Relaxed surfaces of AgSi2AlAs4 (I-42m)

Miller indices refer to the conventional cell with roughly a = 5.5 Å, c = 11.4 Å. A slab's termination, or an adsorbate's site, needn't be the most stable one. Unless it was free, the lattice is the bulk crystal's, which may come from another functional.

A (100) slab (4 Ag, 4 Al, 16 As and 8 Si atoms), relaxed in r2SCAN with the first 12 atoms held:
32
Lattice="5.5508 0 0 0 11.5765 0 0 0 25.4396" pbc="T T F"
Al 2.775 0 11.332
Si 0 2.894 11.332
Ag 2.775 5.788 11.332
Si 0 8.682 11.332
As 1.419 1.513 12.689
As 4.132 10.064 12.689
As 4.194 4.275 12.751
As 1.357 7.301 12.751
Ag 0 0 14.107
Si 2.775 2.894 14.107
Al 0 5.788 14.107
Si 2.775 8.682 14.107
As 2.069 7.039 7.204
As 3.605 5.063 7.323
Al 0.058 6.146 8.39
Si 2.97 8.871 8.633
Ag 4.635 10.709 8.637
Si 3.12 3.879 9.338
As 4.138 1.684 9.831
As 0.998 4.433 9.907
As 1.295 10.1 9.932
As 4.227 7.372 9.994
As 1.451 9.993 15.446
As 3.773 1.356 15.532
As 4.07 7.264 15.508
As 1.363 4.104 15.609
Si 0.344 1.909 16.101
Ag 1.859 6.655 16.803
Si 0.195 8.493 16.806
Al 2.833 11.219 17.049
As 0.829 0.725 18.117
As 4.845 10.325 18.236

A (100) slab (4 Ag, 4 Al, 16 As and 8 Si atoms), relaxed in r2SCAN with the first 16 atoms held:
32
Lattice="5.5508 0 0 0 11.5765 0 0 0 26.8583" pbc="T T F"
As 1.419 1.513 11.332
As 4.132 10.064 11.332
As 4.194 4.275 11.394
As 1.357 7.301 11.394
Ag 0 0 12.751
Si 2.775 2.894 12.751
Al 0 5.788 12.751
Si 2.775 8.682 12.751
As 1.357 4.275 14.107
As 4.194 7.301 14.107
As 4.132 1.513 14.17
As 1.419 10.064 14.17
Al 2.775 0 15.526
Si 0 2.894 15.526
Ag 2.775 5.788 15.526
Si 0 8.682 15.526
Ag 0 0 8.232
As 3.964 1.851 8.513
As 1.587 9.726 8.513
Al 2.775 0 9.799
Ag 2.775 5.788 10.047
Si 5.334 2.657 10.132
Si 0.217 8.919 10.132
As 1.306 1.542 16.982
As 4.481 4.302 16.953
As 1.07 7.275 16.953
As 4.245 10.035 16.982
Si 2.319 3.698 17.434
Si 3.231 7.878 17.434
Al 0 5.788 18.567
As 2.025 4.803 19.554
As 3.526 6.774 19.554

A (211) slab (5 Ag, 5 Al, 20 As and 10 Si atoms), relaxed in r2SCAN with the first 15 atoms held:
40
Lattice="6.9935 0 0 0.3849 10.5064 0 0 0 26.2053" pbc="T T F"
Ag 2.588 6.027 11.117
As 3.538 1.509 11.366
Si 1.294 2.28 11.724
As 2.714 8.355 12.054
Al 0.385 9.04 12.33
As 1.336 4.49 12.661
Si 6.085 5.294 12.937
As 0.175 0.794 13.241
Ag 4.791 1.547 13.544
As 6.126 7.536 13.793
Si 3.882 8.307 14.151
As 4.917 3.875 14.482
Al 2.588 4.56 14.758
As 3.538 0.01 15.088
Si 1.294 0.814 15.364
As 4.567 6.09 7.469
As 3.669 3.796 7.858
As 3.163 9.889 8.208
Al 2.885 7.559 8.397
As 0.923 6.203 8.521
Ag 0.792 10.292 8.939
Si 1.815 4.231 9.272
Si 5.826 6.717 9.431
As 0.304 2.371 9.583
Al 4.897 3.022 9.865
As 6.047 8.996 10.204
Si 3.803 9.809 10.438
As 4.964 5.187 10.953
As 2.824 6.851 15.719
Ag 7.167 7.326 16.139
As 1.352 3.049 16.238
Si 6.082 3.738 16.641
As 0.83 9.731 16.829
Si 4.764 7.098 17.185
Si 3.102 10.318 17.462
Al 5.519 0.252 17.935
Ag 3.06 2.21 17.925
As 6.348 5.665 17.968
As 5.454 2.561 18.567
As 4.427 8.855 18.72

A (102) slab (6 Ag, 6 Al, 24 As and 12 Si atoms), relaxed in r2SCAN with the first 16 atoms held:
48
Lattice="5.5508 0 0 0 16.0394 0 0 0 24.5519" pbc="T T F"
As 1.357 2.147 11.206
Si 0 0.168 11.274
Al 0 4.178 11.274
As 1.357 6.209 11.342
Si 0 8.188 11.274
As 1.419 10.123 11.251
Ag 0 12.197 11.274
As 1.419 14.271 11.298
As 4.132 8.245 13.21
As 4.194 0.183 13.254
Ag 2.775 2.257 13.278
As 4.194 4.331 13.301
Si 2.775 6.267 13.278
Al 2.775 10.276 13.278
As 4.132 12.307 13.346
Si 2.775 14.286 13.278
As 1.132 6.051 6.552
As 1.37 13.863 7.139
As 1.824 2.398 7.151
As 1.523 10.119 7.333
Ag 0.586 0.22 7.617
Si 0.535 4.234 7.83
Al 0.387 7.972 7.774
Si 0.367 12.074 8.128
Ag 2.32 6.057 8.911
Al 2.653 14.259 9.166
As 4.202 0.159 9.275
Si 2.834 2.115 9.25
As 4.154 4.185 9.285
Si 2.801 10.036 9.324
As 3.951 12.106 9.275
As 4.107 8.028 9.357
Si 0.026 4.418 15.228
As 1.331 6.426 15.195
As 1.175 2.348 15.277
As 1.379 10.269 15.267
Si 0.059 12.339 15.301
As 1.426 14.295 15.277
Al 5.429 0.195 15.386
Ag 5.095 8.397 15.641
Si 3.143 2.381 16.424
Si 3.31 10.22 16.722
Al 3.163 6.482 16.777
Ag 3.362 14.234 16.935
As 4.299 4.335 17.219
As 4.146 0.592 17.413
As 4.599 12.056 17.401
As 3.907 8.404 18

A (101) slab (6 Ag, 6 Al, 24 As and 12 Si atoms), relaxed in r2SCAN:
48
Lattice="5.5508 0 0 0 12.8385 0 0 0 29.4156" pbc="T T F"
As 1.432 10.761 7.739
Ag 0.116 12.803 7.828
As 3.629 4.979 8.047
As 1.626 7.238 9.041
As 4.024 1.071 9.26
Si 3.063 3.28 9.415
Si 0.458 9.391 9.376
Al 5.443 5.527 9.573
Al 2.602 11.866 9.572
As 3.874 9.768 10.186
As 0.95 3.368 10.258
Si 2.8 7.787 11.028
Si 5.482 1.397 11.109
As 4.306 6.075 11.668
As 1.438 12.487 11.656
Ag 2.775 4.03 11.929
Ag 0.034 10.384 11.948
As 4.146 2.1 12.937
As 1.454 8.478 12.874
Si 2.79 0.23 13.533
Si 0.08 6.66 13.538
As 1.47 4.756 14.022
As 4.209 11.18 14.009
Al 0.094 2.83 14.722
Al 2.87 9.228 14.694
As 1.433 0.878 15.407
As 4.246 7.302 15.394
Si 2.856 5.398 15.878
Si 0.015 11.828 15.883
As 4.229 3.58 16.542
As 1.371 9.958 16.479
Ag 2.809 1.674 17.467
Ag 0 8.028 17.487
As 1.531 5.983 17.747
As 4.214 12.409 17.76
Si 2.706 10.661 18.307
Si 0.024 4.271 18.388
As 1.099 2.29 19.23
As 3.725 8.69 19.158
Al 5.377 0.192 19.844
Al 2.667 6.531 19.842
Si 3.233 2.667 20.04
Si 0.288 8.778 20.001
As 1.249 10.987 20.156
As 4.401 4.82 20.375
As 0.853 7.079 21.368
Ag 2.891 12.093 21.588
As 4.208 1.297 21.676
